Relaxed crystal structures

LiMnAs (P4/nmm), relaxed in PBE:
{"group": "P4/nmm", "origin": 2, "cell": {"a": 3.915, "c": 6.423}, "sites": [["Li", "2c", 0.25, 0.25, 0.3434], ["Mn", "2a", 0.75, 0.25, 0], ["As", "2c", 0.25, 0.25, 0.7596]]}

Li4Mn2As3 (I4/mmm), relaxed in PBE:
{"group": "I4/mmm", "cell": {"a": 4.125, "c": 18.757}, "sites": [["Li", "8g", 0, 0.5, 0.0815], ["Mn", "4d", 0, 0.5, 0.25], ["As", "2a", 0, 0, 0], ["As", "4e", 0, 0, 0.325]]}

Li2FeS2 (P2/m), relaxed in PBE:
{"group": "P2/m", "cell": {"a": 6.759, "b": 3.818, "c": 6.236, "beta": 88.32}, "sites": [["Li", "1a", 0, 0, 0], ["Li", "1e", 0.5, 0.5, 0], ["Li", "2n", 0.1604, 0.5, 0.3604], ["Fe", "2m", 0.3404, 0, 0.6283], ["S", "2m", 0.3411, 0, 0.2517], ["S", "2n", 0.178, 0.5, 0.7522]]}

Li3MnAs2 (Ibam), relaxed in PBE:
{"group": "Ibam", "cell": {"a": 6.043, "b": 11.984, "c": 5.908}, "sites": [["Mn", "4a", 0, 0, 0.25], ["Li", "4b", 0.5, 0, 0.25], ["Li", "8g", 0, 0.2543, 0.25], ["As", "8j", 0.2285, 0.117, 0]]}
